Relaxed surfaces of Nb4AlC2 (P63/mmc)

Miller indices refer to the conventional cell with roughly a = 3.1 Å, c = 23.7 Å. A slab's termination, or an adsorbate's site, needn't be the most stable one. Unless it was free, the lattice is the bulk crystal's, which may come from another functional.

A (0001) slab (2 Al, 4 C and 8 Nb atoms), relaxed in PBEsol with the first 8 atoms held:
14
Lattice="3.1018 0 0 -1.5509 2.6862 0 0 0 36.2641" pbc="T T F"
Nb 0 1.791 12.074
Nb 1.551 0.895 14.558
C 0 0 15.779
Nb 0 1.791 17.022
Al 1.551 0.895 19.242
Nb 0 1.791 21.461
C 0 0 22.704
Nb 1.551 0.895 23.925
Al 0 1.791 7.422
Nb 1.551 0.895 9.612
C 0 0 10.857
Nb 0 1.791 26.424
C 0 0 27.658
Nb 1.551 0.895 28.853

A (0001) slab (2 Al, 4 C and 8 Nb atoms), relaxed in PBEsol:
14
Lattice="3.1018 0 0 -1.5509 2.6862 0 0 0 35.9989" pbc="T T F"
Nb 0 1.791 7.438
C 0 0 8.594
Nb 1.551 0.895 9.829
Al 0 1.791 12.075
Nb 1.551 0.895 14.292
C 0 0 15.536
Nb 0 1.791 16.757
Nb 1.551 0.895 19.242
C 0 0 20.463
Nb 0 1.791 21.707
Al 1.551 0.895 23.924
Nb 0 1.791 26.169
C 0 0 27.405
Nb 1.551 0.895 28.561

A (10-10) slab (8 Al, 16 C and 32 Nb atoms), relaxed in PBEsol:
56
Lattice="3.1018 0 0 0 23.7033 0 0 0 29.1066" pbc="T T F"
Al 1.551 5.926 7.659
Nb 0 3.726 8.501
Nb 0 8.126 8.501
C 1.551 2.38 9.078
C 1.551 9.471 9.078
Nb 0 1.286 10.086
Nb 0 10.565 10.086
Al 0 5.926 10.217
Nb 1.551 3.69 11.004
Nb 1.551 8.162 11.004
Nb 1.551 13.074 11.095
Nb 1.551 22.481 11.095
C 0 14.372 11.784
C 0 21.183 11.784
C 0 2.428 11.883
C 0 9.424 11.883
Nb 1.551 1.214 12.777
Al 1.551 5.926 12.798
Nb 1.551 10.638 12.777
Nb 1.551 15.5 12.769
Nb 1.551 20.055 12.769
Nb 0 3.687 13.646
Nb 0 8.164 13.646
Al 0 17.777 13.637
Nb 0 13.091 13.67
Nb 0 22.464 13.67
C 1.551 2.462 14.549
C 1.551 9.389 14.549
C 1.551 14.314 14.557
C 1.551 21.241 14.557
Nb 0 1.239 15.436
Nb 0 10.613 15.436
Al 0 5.926 15.47
Nb 0 15.539 15.461
Nb 0 20.016 15.461
Nb 1.551 3.648 16.338
Nb 1.551 8.203 16.338
Nb 1.551 13.065 16.33
Al 1.551 17.777 16.309
Nb 1.551 22.49 16.33
C 0 14.28 17.224
C 0 21.275 17.224
C 0 2.52 17.323
C 0 9.332 17.323
Nb 1.551 1.222 18.012
Nb 1.551 10.629 18.012
Nb 1.551 15.542 18.102
Nb 1.551 20.013 18.102
Al 0 17.777 18.89
Nb 0 13.138 19.021
Nb 0 22.417 19.021
C 1.551 14.232 20.029
C 1.551 21.323 20.029
Nb 0 15.578 20.605
Nb 0 19.977 20.605
Al 1.551 17.777 21.448

A (10-11) slab (8 Al, 16 C and 32 Nb atoms), relaxed in PBEsol:
56
Lattice="3.1018 0 0 1.5509 23.855 0 0 0 27.6809" pbc="T T F"
Al 1.551 5.71 7.579
Nb 3.102 3.434 8.196
C 1.551 2.033 8.63
Nb 3.102 7.809 8.645
C 1.551 9.057 9.382
Nb 3.102 12.819 9.387
Nb 3.102 0.838 9.517
Al 3.102 5.45 10.132
C 1.551 14.035 10.105
Nb 3.102 22.089 10.282
Nb 3.102 10.136 10.451
Nb 1.551 3.133 10.679
C 1.551 20.726 10.834
Nb 1.551 7.596 11.15
Nb 3.102 15 11.235
C 3.102 1.784 11.42
Nb 3.102 19.505 11.701
Nb 1.551 12.511 11.836
C 3.102 8.775 12.137
Nb 1.551 0.483 12.187
Al 1.551 17.157 12.358
Al 1.551 5.174 12.688
Nb 1.551 21.807 12.844
C 3.102 13.622 12.878
Nb 1.551 9.867 13.187
Nb 3.102 2.853 13.304
C 3.102 20.499 13.602
Nb 3.102 7.315 13.764
Nb 1.551 14.725 13.917
C 1.551 1.541 14.079
Nb 1.551 19.187 14.377
Nb 3.102 12.173 14.494
Nb 3.102 0.233 14.837
C 1.551 8.418 14.803
Al 3.102 16.866 14.993
Al 3.102 4.883 15.323
C 1.551 13.265 15.544
Nb 3.102 21.557 15.494
Nb 3.102 9.529 15.845
Nb 1.551 2.535 15.98
C 1.551 20.256 16.261
Nb 1.551 7.041 16.446
Nb 3.102 14.445 16.531
C 3.102 1.314 16.847
Nb 3.102 18.907 17.002
Nb 1.551 11.904 17.23
Nb 3.102 23.807 17.399
Al 1.551 16.59 17.549
C 3.102 8.006 17.575
Nb 1.551 21.202 18.164
Nb 1.551 9.221 18.294
C 3.102 12.983 18.299
Nb 1.551 14.231 19.036
C 3.102 20.007 19.051
Nb 1.551 18.606 19.485
Al 3.102 16.33 20.102

A (20-21) slab (16 Al, 32 C and 64 Nb atoms), relaxed in PBEsol:
112
Lattice="3.1018 0 0 1.5509 47.4827 0 0 0 29.7542" pbc="T T F"
Al 1.551 5.805 7.682
Nb 3.102 3.569 8.422
Nb 3.102 7.957 8.641
C 1.551 2.196 8.933
Al 1.551 29.506 8.886
C 1.551 9.272 9.287
Nb 3.102 27.261 9.609
Nb 3.102 31.658 9.842
Nb 3.102 1.052 9.885
C 1.551 25.882 10.113
Al 3.102 5.677 10.243
Nb 3.102 10.315 10.348
Nb 3.102 36.699 10.344
C 1.551 32.941 10.517
Nb 3.102 45.982 10.777
Nb 1.551 3.405 10.922
C 1.551 37.948 11.002
Nb 1.551 7.871 11.145
Nb 3.102 24.733 11.058
Al 3.102 29.373 11.442
C 1.551 44.651 11.4
Nb 1.551 12.77 11.486
Nb 3.102 34.071 11.532
C 3.102 2.102 11.737
Nb 1.551 22.169 11.954
C 3.102 9.086 12.085
Nb 1.551 27.085 12.103
Nb 3.102 38.966 12.083
C 3.102 14.031 12.239
Nb 3.102 43.478 12.329
Nb 1.551 31.567 12.354
Nb 1.551 0.844 12.57
C 3.102 20.835 12.575
Al 1.551 5.548 12.823
Nb 1.551 36.51 12.804
C 3.102 25.773 12.911
Nb 1.551 10.255 13.039
Al 1.551 41.171 13.105
Nb 1.551 15.108 13.279
C 3.102 32.794 13.282
Nb 1.551 45.835 13.352
Nb 1.551 19.659 13.503
Nb 3.102 3.269 13.563
Nb 1.551 24.513 13.743
Nb 3.102 7.741 13.784
C 3.102 37.67 13.792
Al 1.551 29.224 14.007
Nb 3.102 12.658 14.06
C 3.102 44.57 14.175
Al 3.102 17.34 14.26
Nb 1.551 33.935 14.279
C 1.551 2.001 14.405
Nb 3.102 22.019 14.526
C 1.551 8.919 14.748
Nb 3.102 26.937 14.737
Nb 1.551 38.821 14.776
C 1.551 13.834 15.006
Nb 3.102 31.415 14.978
Nb 1.551 43.299 15.018
Nb 3.102 0.735 15.228
C 1.551 20.753 15.35
Al 3.102 5.413 15.494
Nb 3.102 36.301 15.475
C 1.551 25.666 15.579
Nb 3.102 10.095 15.694
Al 3.102 41.012 15.747
Nb 3.102 15.013 15.97
C 1.551 32.567 15.962
Nb 3.102 45.723 16.011
Nb 3.102 19.484 16.191
Nb 1.551 3.094 16.252
Nb 3.102 24.401 16.403
Nb 1.551 7.645 16.475
C 1.551 37.442 16.472
Al 3.102 29.065 16.65
Nb 1.551 12.498 16.715
C 1.551 44.463 16.843
Al 1.551 17.206 16.931
Nb 3.102 33.726 16.95
C 3.102 1.918 17.179
Nb 1.551 21.91 17.184
Nb 1.551 26.758 17.425
Nb 3.102 38.669 17.4
C 3.102 8.722 17.515
C 3.102 13.667 17.669
Nb 1.551 31.27 17.671
Nb 3.102 43.151 17.651
Nb 1.551 0.585 17.8
C 3.102 20.652 18.017
Nb 1.551 36.165 18.222
Nb 1.551 9.984 18.268
Al 1.551 40.864 18.312
C 3.102 25.585 18.354
Nb 1.551 14.883 18.609
Nb 1.551 45.503 18.696
Nb 1.551 19.349 18.832
C 3.102 32.288 18.752
Nb 1.551 24.255 18.978
C 3.102 37.295 19.237
Nb 3.102 12.438 19.407
Nb 1.551 33.537 19.41
Al 3.102 17.076 19.511
C 3.102 44.354 19.641
Nb 3.102 21.701 19.869
Nb 1.551 38.578 19.912
Nb 1.551 42.976 20.145
C 1.551 13.482 20.467
C 1.551 20.557 20.821
Al 3.102 40.73 20.869
Nb 3.102 14.797 21.113
Nb 3.102 19.185 21.332
Al 1.551 16.948 22.072
